Trigonal PtAuIn2 from first principles

This crystal was modelled from PdAuIn2 (P-3m1; itself a constructed crystal) by replacing Pd by Pt.

Our DFT code relaxed the cell in r2SCAN, with our DFT code's soft PAW datasets, plane waves to 500 eV, Gaussian smearing of 0.1 eV. A copy was also relaxed with the hybrid HSE06 (our DFT code).

Computing times, on virtual CPUs of a shared AMD EPYC server
Method | k-points | One run
r2SCAN (our DFT code) | 10×10×6 | 30 s on 1 CPU
OFR2 (VASP) | 10×10×6 | not given
rSCAN (VASP) | 10×10×6 | not given
HSE06 (our DFT code) | 8×8×5 | 55 s on 2 CPUs
One run is the wall time to compute the 4-atom cell from scratch, at fixed geometry with those k-points, plus any analysis of its bands, orbitals and charges, which differs between methods.

The plasma energy is the unscreened one, from the bands' slopes on the Fermi surface, which was sampled on a fine grid of its own, and not on the k-mesh. It is not the plasmon's energy, which is shifted by transitions between bands. Among metals that have been measured, Drude fits to optical data mostly come within 10% of such values for simple and noble metals. They are up to about 40% lower for transition metals and their compounds, and lower still for strongly correlated ones. The mean over directions is a root mean square. Spin-orbit coupling can matter with Au and Pt: in tests on metals with 5d elements, it lowered the plasma energy by 5% typically and 17% at most. The resistivity is only the part that phonons cause in a perfect, ordered crystal, by the Boltzmann equation with harmonic phonons and no thermal expansion. In tests, half of 74 compounds measured 1.1 to 2 times r2SCAN's value, or 1.2 to 2.1 times PBEsol's, in part from their defects. A quarter measured more, carbides often several times as much, and a few about a third less than was computed. Spin-orbit coupling is left out, and can matter with Au or Pt: in tests with Ta, W, Re, Ir and Pt, leaving it out put the resistivity 4 to 36% low. The mean over directions is the inverse of the mean conductivity, and is near a polycrystal's value. HSE06 tends to make a metal's bands too wide and its moments too large, so a GGA is often nearer to measurement.

The crystal is trigonal (P-3m1). Its primitive cell in extended XYZ format, in Å:
4
Lattice="4.2497 0 0 -2.1248 3.6803 0 0 0 5.4659" pbc="T T T"
Pt 0 0 0
In 0 2.454 1.254
In 2.125 1.227 4.212
Au 0 0 2.733

Property | Method and value
Formation energy (eV/atom) | r2SCAN gives −0.469, HSE06 gives −0.466
Volume per atom (Å³) | r2SCAN gives 21.37, HSE06 gives 21.43
Resistivity from phonons at 300 K (mean over directions), in μΩ cm | r2SCAN gives 7.84
Drude plasma energy (mean over directions), in eV | r2SCAN gives 7.33

It has no band gap in r2SCAN. It has none in HSE06 either. Local-orbital PBEsol in the program SIESTA disagrees on the formation energy, giving −0.316 eV/atom. VdW-DF-cx in the program VASP disagrees on the formation energy, giving −0.340 eV/atom.

At 0 K, r2SCAN finds no imaginary vibration in a supercell of 128 atoms.